Relaxed structures: Fm-3m TiN(100) on C2/c VS4(010)

9 cells of TiN(100) on 1 of VS4(010), with [01-3] along [001]; the film is strained by +2.6% and −3.7% in the plane and +0.3% along its normal. The learned potential PET-MAD placed the film on the substrate, for up to three pairs of terminations. DFT then relaxed up to 6 Å on each side of the interface, with the rest of the substrate held and the rest of the film rigid, and the same atoms of each slab alone.

The interface (54 N, 80 S, 54 Ti and 20 V atoms), relaxed in r2SCAN+rVV10:
208
Lattice="6.7855 0 0 2.1139 11.7361 0 0 0 51.2" pbc="T T F"
S 5.298 2.982 6.827
S 6.991 8.772 6.823
S 7.663 5.459 7.699
S 4.626 6.288 7.711
S 8.77 11.602 7.749
S 3.531 0.153 7.752
S 3.785 3.264 8.147
S 1.725 8.481 8.132
V 5.855 4.298 8.723
V 6.439 7.452 8.716
V 5.37 1.592 8.754
V 6.928 10.159 8.75
S 0.645 2.616 9.313
S 4.871 9.132 9.317
S 7.725 5.721 9.704
S 4.579 6.037 9.717
S 3.575 0.407 9.76
S 8.726 11.342 9.756
S 5.928 2.925 10.648
S 6.38 8.82 10.645
S 2.566 2.897 11.977
S 2.941 8.839 11.977
S 0.173 0.39 12.872
S 4.316 5.708 12.895
S 1.19 6.028 12.895
S 5.334 11.346 12.872
S 4.046 2.608 13.33
S 8.247 9.128 13.33
V 1.981 1.586 13.873
V 2.469 4.282 13.896
V 3.038 7.454 13.896
V 3.526 10.15 13.873
S 7.19 3.26 14.439
S 5.103 8.476 14.439
S 0.133 0.16 14.874
S 4.277 5.478 14.897
S 1.23 6.258 14.897
S 5.373 11.576 14.874
S 1.884 2.971 15.791
S 3.623 8.765 15.791
S 5.277 2.971 17.193
S 7.015 8.765 17.193
S 3.526 0.16 18.11
S 7.669 5.478 18.087
S 4.623 6.258 18.087
S 8.766 11.576 18.11
S 3.797 3.26 18.545
S 1.71 8.476 18.545
V 5.374 1.586 19.111
V 5.862 4.282 19.088
V 6.431 7.454 19.088
V 6.918 10.15 19.111
S 0.653 2.608 19.654
S 4.854 9.128 19.654
S 3.566 0.39 20.112
S 7.709 5.708 20.089
S 4.583 6.028 20.089
S 8.726 11.346 20.112
S 5.958 2.897 21.007
S 6.334 8.839 21.007
S 2.566 2.897 22.408
S 2.941 8.839 22.408
S 0.173 0.39 23.302
S 4.316 5.708 23.325
S 1.19 6.028 23.325
S 5.334 11.346 23.302
S 4.046 2.608 23.761
S 8.247 9.128 23.761
V 1.981 1.586 24.303
V 2.469 4.282 24.326
V 3.038 7.454 24.326
V 3.526 10.15 24.303
S 7.19 3.26 24.869
S 5.103 8.476 24.869
S 0.133 0.16 25.305
S 4.277 5.478 25.328
S 1.23 6.258 25.328
S 5.373 11.576 25.305
S 1.884 2.971 26.222
S 3.623 8.765 26.222
S 5.318 3.013 27.568
S 6.983 8.76 27.566
S 3.532 0.218 28.475
S 7.678 5.521 28.531
S 4.619 6.252 28.527
S 8.769 11.557 28.481
S 3.825 3.28 28.92
S 1.686 8.494 28.924
V 5.393 1.585 29.461
V 5.881 4.303 29.494
V 6.415 7.472 29.493
V 6.903 10.189 29.459
S 0.716 2.61 29.978
S 4.793 9.165 29.967
S 3.567 0.433 30.498
S 8.724 11.341 30.504
S 7.709 5.754 30.559
S 4.587 6.023 30.556
S 5.973 2.847 31.323
S 6.314 8.932 31.321
N 0.302 0.677 33.72
N 4.284 1.985 33.725
N 1.531 3.29 33.719
N 5.515 4.613 33.746
N 2.744 5.899 33.718
N 6.759 7.184 33.747
N 3.957 8.508 33.718
N 7.99 9.813 33.725
N 5.187 11.121 33.719
Ti 6.306 2.652 33.821
Ti 5.968 9.145 33.82
Ti 5.08 0.031 33.856
Ti 2.295 1.332 33.856
Ti 3.507 3.947 33.867
Ti 7.536 5.251 33.855
Ti 4.737 6.547 33.855
Ti 1.981 7.851 33.867
Ti 3.193 10.466 33.855
N 5.08 0.031 35.837
N 2.302 1.331 35.838
N 3.52 3.938 35.843
N 7.528 5.255 35.841
N 4.746 6.543 35.841
N 1.968 7.86 35.842
N 3.186 10.467 35.838
Ti 0.283 0.702 35.871
Ti 4.318 1.984 35.867
N 6.302 2.641 35.863
Ti 1.5 3.289 35.875
Ti 5.536 4.587 35.874
Ti 2.744 5.899 35.884
Ti 6.738 7.212 35.874
Ti 3.988 8.508 35.875
N 5.972 9.157 35.862
Ti 7.955 9.814 35.867
Ti 5.205 11.096 35.871
Ti 5.08 0.031 37.934
Ti 2.29 1.339 37.937
Ti 6.308 2.638 37.942
Ti 3.52 3.945 37.94
Ti 7.533 5.24 37.94
Ti 4.741 6.558 37.94
Ti 1.968 7.853 37.94
Ti 5.966 9.16 37.942
Ti 3.198 10.459 37.937
N 0.297 0.679 37.992
N 4.299 1.988 37.991
N 1.522 3.29 37.994
N 5.523 4.596 37.994
N 2.744 5.899 37.996
N 6.75 7.201 37.994
N 3.967 8.508 37.994
N 7.974 9.809 37.991
N 5.192 11.119 37.992
N 5.082 0.03 40.07
Ti 0.296 0.684 40.098
N 2.301 1.334 40.07
Ti 4.301 1.988 40.098
N 6.305 2.638 40.07
Ti 1.52 3.292 40.098
N 3.524 3.942 40.07
Ti 5.525 4.596 40.098
N 7.529 5.246 40.07
Ti 2.744 5.9 40.098
N 4.748 6.55 40.07
Ti 6.748 7.204 40.098
N 1.967 7.854 40.07
Ti 3.967 8.508 40.098
N 5.972 9.158 40.07
Ti 7.972 9.812 40.098
N 3.191 10.462 40.07
Ti 5.191 11.116 40.098
Ti 5.08 0.03 42.183
N 0.298 0.681 42.202
Ti 2.299 1.334 42.183
N 4.303 1.985 42.202
Ti 6.303 2.638 42.183
N 1.522 3.289 42.202
Ti 3.522 3.942 42.183
N 5.527 4.593 42.202
Ti 7.527 5.246 42.183
N 2.746 5.897 42.202
Ti 4.746 6.55 42.183
N 6.75 7.201 42.202
Ti 1.965 7.854 42.183
N 3.97 8.505 42.202
Ti 5.97 9.158 42.183
N 7.974 9.809 42.202
Ti 3.189 10.462 42.183
N 5.193 11.113 42.202
Ti 0.298 0.682 44.187
Ti 4.303 1.986 44.187
Ti 1.522 3.29 44.187
Ti 5.526 4.594 44.187
Ti 2.745 5.898 44.187
Ti 6.75 7.202 44.187
Ti 3.969 8.506 44.187
Ti 7.974 9.81 44.187
Ti 5.193 11.114 44.187
N 5.082 0.03 44.372
N 2.301 1.334 44.372
N 6.306 2.639 44.372
N 3.525 3.942 44.372
N 7.53 5.247 44.372
N 4.749 6.551 44.372
N 1.968 7.855 44.372
N 5.973 9.159 44.372
N 3.192 10.463 44.372

The strained slab of Fm-3m TiN(100) alone (54 N and 54 Ti atoms), relaxed in r2SCAN+rVV10:
108
Lattice="6.7855 0 0 2.1139 11.7361 0 0 0 24" pbc="T T F"
N 0.297 0.685 6.67
N 4.302 1.989 6.67
N 1.521 3.293 6.67
N 5.525 4.597 6.67
N 2.744 5.901 6.67
N 6.749 7.205 6.67
N 3.968 8.509 6.67
N 7.973 9.813 6.67
N 5.192 11.117 6.67
Ti 5.08 0.033 6.845
Ti 2.299 1.337 6.845
Ti 6.304 2.641 6.845
Ti 3.523 3.945 6.845
Ti 7.528 5.249 6.845
Ti 4.747 6.553 6.845
Ti 1.966 7.857 6.845
Ti 5.971 9.161 6.845
Ti 3.19 10.465 6.845
N 5.08 0.033 8.82
N 2.3 1.337 8.82
N 6.304 2.641 8.82
N 3.523 3.945 8.82
N 7.528 5.249 8.82
N 4.747 6.553 8.82
N 1.966 7.857 8.82
N 5.971 9.161 8.82
N 3.19 10.465 8.82
Ti 0.297 0.685 8.856
Ti 4.302 1.989 8.856
Ti 1.521 3.293 8.856
Ti 5.526 4.597 8.856
Ti 2.744 5.901 8.856
Ti 6.75 7.205 8.856
Ti 3.968 8.509 8.856
Ti 7.973 9.813 8.856
Ti 5.192 11.117 8.857
Ti 5.081 0.033 10.908
Ti 2.3 1.337 10.908
Ti 6.304 2.641 10.908
Ti 3.524 3.945 10.908
Ti 7.528 5.249 10.908
Ti 4.747 6.553 10.908
Ti 1.966 7.857 10.908
Ti 5.971 9.161 10.908
Ti 3.19 10.465 10.908
N 0.298 0.685 10.971
N 4.302 1.989 10.971
N 1.521 3.293 10.971
N 5.526 4.597 10.971
N 2.745 5.901 10.971
N 6.75 7.205 10.971
N 3.969 8.509 10.971
N 7.973 9.813 10.971
N 5.193 11.117 10.971
N 5.082 0.032 13.046
N 2.301 1.336 13.046
N 6.306 2.64 13.046
N 3.525 3.944 13.046
N 7.529 5.248 13.046
N 4.748 6.552 13.046
N 1.967 7.856 13.046
N 5.972 9.16 13.046
N 3.191 10.464 13.046
Ti 0.297 0.686 13.074
Ti 4.301 1.99 13.074
Ti 1.52 3.294 13.074
Ti 5.525 4.598 13.074
Ti 2.744 5.902 13.074
Ti 6.749 7.206 13.074
Ti 3.968 8.51 13.074
Ti 7.972 9.814 13.074
Ti 5.191 11.118 13.074
Ti 5.08 0.033 15.159
N 0.299 0.684 15.178
Ti 2.299 1.337 15.159
N 4.303 1.988 15.178
Ti 6.304 2.641 15.159
N 1.523 3.292 15.178
Ti 3.523 3.945 15.159
N 5.527 4.596 15.178
Ti 7.527 5.249 15.159
N 2.746 5.9 15.178
Ti 4.747 6.553 15.159
N 6.751 7.204 15.178
Ti 1.966 7.857 15.159
N 3.97 8.508 15.178
Ti 5.97 9.161 15.159
N 7.975 9.812 15.178
Ti 3.189 10.465 15.159
N 5.194 11.116 15.178
Ti 0.298 0.684 17.163
Ti 4.303 1.988 17.163
Ti 1.522 3.292 17.163
Ti 5.527 4.596 17.163
Ti 2.746 5.9 17.163
Ti 6.751 7.204 17.163
Ti 3.97 8.508 17.163
Ti 7.974 9.812 17.163
Ti 5.193 11.116 17.163
N 5.083 0.033 17.348
N 2.302 1.337 17.348
N 6.307 2.641 17.348
N 3.526 3.945 17.348
N 7.53 5.249 17.348
N 4.749 6.553 17.348
N 1.968 7.857 17.348
N 5.973 9.161 17.348
N 3.192 10.465 17.348
